Relaxed point defects in PdSiSe3 (C2/m)

Each is one defect in a periodic cell, named by the atoms that it adds and removes. Nearby atoms may have rearranged, and its site needn't be the most stable one. Unless it was free, the lattice is the bulk crystal's, which may come from another functional.

One interstitial As atom (AsPd10Se30Si10, charge +1), loosely relaxed in HSE06:
51
Lattice="-2.8211 0 9.055 7.3011 -8.9466 0.2147 7.3011 8.9466 0.2147" pbc="T T T"
Se 5.326 1.601 0.473
Se 5.224 -5.341 0.62
Se 5.314 -1.859 0.558
Se 12.42 0.133 0.849
As 11.064 -3.265 1.338
Si 5.724 3.413 1.755
Si 5.446 -3.579 2.039
Si 5.478 -0.089 1.975
Si 5.451 -7.074 2.076
Si 12.356 -1.539 2.375
Se 7.58 -7.178 2.837
Se 7.723 3.494 2.799
Se 7.22 7.089 2.787
Se 7.551 -3.613 2.889
Se 7.563 -0.054 2.867
Se 3.902 3.811 3.159
Se 3.66 -3.513 3.445
Se 3.689 0.035 3.354
Se 11.003 1.897 3.753
Se 10.721 -1.506 3.919
Pd 0.138 -0.049 4.245
Pd 7.478 5.308 4.445
Pd 7.578 -5.418 4.522
Pd 7.558 -1.829 4.537
Pd 7.639 1.756 4.501
Pd 4.402 1.873 4.815
Pd 4.196 -1.701 4.994
Pd 4.232 5.516 4.965
Pd 4.183 -5.247 5.087
Pd 11.377 0.168 5.455
Se 0.628 -1.835 5.81
Se 0.767 1.7 5.846
Se 8.231 3.59 6.033
Se 8.062 -3.619 6.119
Se 8.144 -0.028 6.106
Se 4.397 3.618 6.468
Se 4.284 0.14 6.565
Se 4.149 -3.443 6.71
Se 4.188 -6.972 6.83
Se 4.079 7.177 6.755
Si 6.447 3.606 7.439
Si 6.315 -7.184 7.514
Si 6.26 -3.629 7.483
Si 6.37 0.091 7.471
Si 6.22 7.154 7.52
Se -0.835 -0.02 8.735
Se 6.53 -5.376 8.935
Se 6.462 -1.788 8.931
Se 6.522 1.849 8.912
Se 6.537 5.358 8.908
Se 2.953 4.949 9.121

One interstitial As atom (AsPd10Se30Si10, atomic moments summing to 0.6 μB), loosely relaxed in HSE06:
51
Lattice="-2.8211 0 9.055 7.3011 -8.9466 0.2147 7.3011 8.9466 0.2147" pbc="T T T"
Se 5.241 -5.397 0.607
Se 5.25 -1.781 0.561
Se 5.242 1.828 0.597
Se 5.362 5.382 0.572
Se 12.673 0.005 0.764
Si 6.092 7.177 1.804
Si 5.551 -7.185 2.021
Si 5.516 -3.571 1.981
Si 5.522 0.018 1.98
Si 5.544 3.616 2.025
Se 0.952 -1.792 2.419
Se 7.688 -7.158 2.775
Se 7.623 -3.592 2.787
Se 7.629 0.018 2.784
Se 7.681 3.584 2.782
Se 3.778 -3.59 3.442
Se 3.791 0.013 3.448
Se 3.76 3.604 3.464
Se 11.064 1.752 3.672
Se 10.409 -1.811 3.863
As 5.531 7.179 4.025
Pd 0.423 -0.039 4.178
Pd 7.566 -5.384 4.449
Pd 7.515 -1.786 4.44
Pd 7.715 5.412 4.398
Pd 7.565 1.806 4.451
Pd 4.211 -5.376 5.039
Pd 4.212 -1.792 5.037
Pd 4.216 1.794 5.046
Pd 4.006 5.359 5.16
Pd 11.297 -0.004 5.373
Se 0.712 1.765 5.814
Se 0.808 -1.787 5.858
Se 7.939 -3.575 6.049
Se 7.95 -0.003 6.046
Se 8.026 3.605 6.024
Se 4.129 -7.113 6.749
Se 4.094 -3.584 6.696
Se 4.104 0.002 6.7
Se 4.142 3.53 6.756
Se 4.071 7.151 6.854
Si 6.265 -7.157 7.493
Si 6.206 -3.584 7.514
Si 6.217 -0.01 7.512
Si 6.282 3.561 7.487
Si 6.281 7.152 7.489
Se -0.738 0.001 8.684
Se 6.522 -5.37 8.922
Se 6.496 -1.793 8.927
Se 6.561 1.782 8.911
Se 6.579 5.36 8.891

One interstitial As atom (AsPd10Se30Si10, charge -1), loosely relaxed in HSE06:
51
Lattice="-2.8211 0 9.055 7.3011 -8.9466 0.2147 7.3011 8.9466 0.2147" pbc="T T T"
Se 5.251 -5.404 0.59
Se 5.264 -1.786 0.587
Se 5.262 1.832 0.583
Se 5.403 5.378 0.551
Se 12.704 0.001 0.762
Si 6.087 7.168 1.837
Si 5.57 -7.189 2.016
Si 5.532 -3.594 1.985
Si 5.546 0.034 1.981
Si 5.566 3.623 2.015
Se 0.967 -1.794 2.43
Se 7.7 -7.173 2.791
Se 7.642 -3.592 2.785
Se 7.653 0.009 2.788
Se 7.693 3.586 2.8
Se 3.785 -3.586 3.436
Se 3.803 0.018 3.434
Se 3.789 3.625 3.457
Se 11.095 1.744 3.672
Se 10.335 -1.798 3.868
As 5.546 7.169 4.03
Pd 0.381 -0.045 4.199
Pd 7.567 -5.386 4.45
Pd 7.508 -1.794 4.443
Pd 7.676 5.406 4.42
Pd 7.576 1.798 4.458
Pd 4.211 -5.375 5.036
Pd 4.214 -1.784 5.032
Pd 4.211 1.804 5.036
Pd 4.073 5.371 5.145
Pd 11.365 -0.001 5.363
Se 0.709 1.768 5.821
Se 0.804 -1.791 5.859
Se 8.023 3.595 6.035
Se 7.916 -3.577 6.059
Se 7.928 -0.015 6.059
Se 4.109 -7.114 6.747
Se 4.07 -3.578 6.692
Se 4.078 0.01 6.693
Se 4.118 3.542 6.745
Se 4.072 7.159 6.822
Si 6.246 -7.144 7.486
Si 6.18 -3.585 7.52
Si 6.19 -0.004 7.514
Si 6.257 3.551 7.476
Si 6.269 7.15 7.475
Se -0.749 0.006 8.671
Se 6.501 -5.363 8.934
Se 6.469 -1.789 8.931
Se 6.539 1.78 8.918
Se 6.568 5.352 8.879

One interstitial As atom (AsPd10Se30Si10, charge -3), loosely relaxed in HSE06:
51
Lattice="-2.8211 0 9.055 7.3011 -8.9466 0.2147 7.3011 8.9466 0.2147" pbc="T T T"
Se 5.315 5.368 0.53
Se 5.311 -5.366 0.581
Se 5.324 -1.789 0.568
Se 5.518 1.839 0.655
Se 12.811 -0.055 0.87
Si 5.498 -7.201 1.982
Si 5.469 -3.571 1.998
Si 5.503 0.045 1.981
Si 5.456 3.811 2.247
Si 5.449 6.946 2.244
Se 7.773 3.522 2.801
Se 7.777 7.204 2.798
Se 7.585 -7.124 2.875
Se 7.585 -3.582 2.87
Se 7.588 -0.035 2.878
Se 3.353 3.053 3.07
Se 10.623 -1.274 3.284
Se 3.698 -3.578 3.441
Se 3.711 -0.103 3.394
Se 11.002 1.892 3.606
Pd 10.205 -3.583 3.927
As 5.313 5.387 4.024
Pd 0.353 0.002 4.291
Pd 7.854 5.362 4.446
Pd 7.631 -5.354 4.547
Pd 7.636 -1.808 4.546
Pd 7.659 1.783 4.51
Pd 4.158 1.72 4.937
Pd 4.283 -5.348 5.025
Pd 4.289 -1.813 5.028
Pd 11.448 0.063 5.148
Se 0.827 -1.768 5.895
Se 0.825 1.799 5.909
Se 8.118 -0.015 6.125
Se 8.132 3.551 6.119
Se 8.161 -3.581 6.169
Se 4.207 3.546 6.563
Se 4.202 7.202 6.577
Se 4.276 -7.157 6.679
Se 4.274 -3.581 6.72
Se 4.267 -0.003 6.69
Si 6.232 3.54 7.43
Si 6.233 7.185 7.431
Si 6.361 -7.174 7.546
Si 6.352 0.004 7.548
Si 6.371 -3.584 7.569
Se -0.652 -0.018 8.711
Se 6.483 5.367 8.838
Se 6.634 1.805 8.923
Se 6.563 -5.383 8.979
Se 6.569 -1.783 8.98

One interstitial As atom (AsPd10Se30Si10, charge -2, atomic moments summing to 0.6 μB), relaxed in HSE06:
51
Lattice="-2.8211 0 9.055 7.3011 -8.9466 0.2147 7.3011 8.9466 0.2147" pbc="T T T"
Se 5.328 5.363 0.458
Se 5.318 -5.37 0.579
Se 5.335 -1.786 0.561
Se 5.54 1.856 0.635
Se 12.811 -0.046 0.816
Si 5.507 -7.201 1.977
Si 5.458 -3.568 1.991
Si 5.524 0.05 1.967
Si 5.482 6.981 2.095
Si 5.469 3.823 2.181
Se 7.728 3.547 2.842
Se 7.705 7.179 2.831
Se 7.586 -7.132 2.887
Se 7.563 -3.582 2.879
Se 7.6 -0.03 2.894
Se 3.403 3.084 3.069
Se 10.738 -1.354 3.319
Se 3.693 -3.58 3.438
Se 3.727 -0.099 3.378
Se 11.015 1.869 3.603
Pd 10.137 -3.606 3.956
As 5.228 5.38 4.045
Pd 0.332 -0.001 4.307
Pd 7.654 1.784 4.53
Pd 7.8 5.361 4.501
Pd 7.621 -5.359 4.556
Pd 7.635 -1.807 4.557
Pd 4.183 1.724 4.921
Pd 4.272 -5.354 5.022
Pd 4.276 -1.812 5.021
Pd 11.478 0.051 5.164
Se 0.815 -1.764 5.922
Se 0.829 1.792 5.911
Se 8.136 -0.013 6.131
Se 8.154 3.555 6.134
Se 8.142 -3.585 6.178
Se 4.271 3.576 6.502
Se 4.209 7.211 6.615
Se 4.271 -7.164 6.673
Se 4.253 -3.582 6.706
Se 4.269 0.008 6.672
Si 6.353 0.005 7.541
Si 6.266 3.544 7.455
Si 6.24 7.191 7.476
Si 6.359 -7.182 7.551
Si 6.345 -3.584 7.568
Se -0.65 -0.005 8.74
Se 6.632 1.798 8.93
Se 6.48 5.363 8.872
Se 6.547 -5.384 8.974
Se 6.547 -1.78 8.976
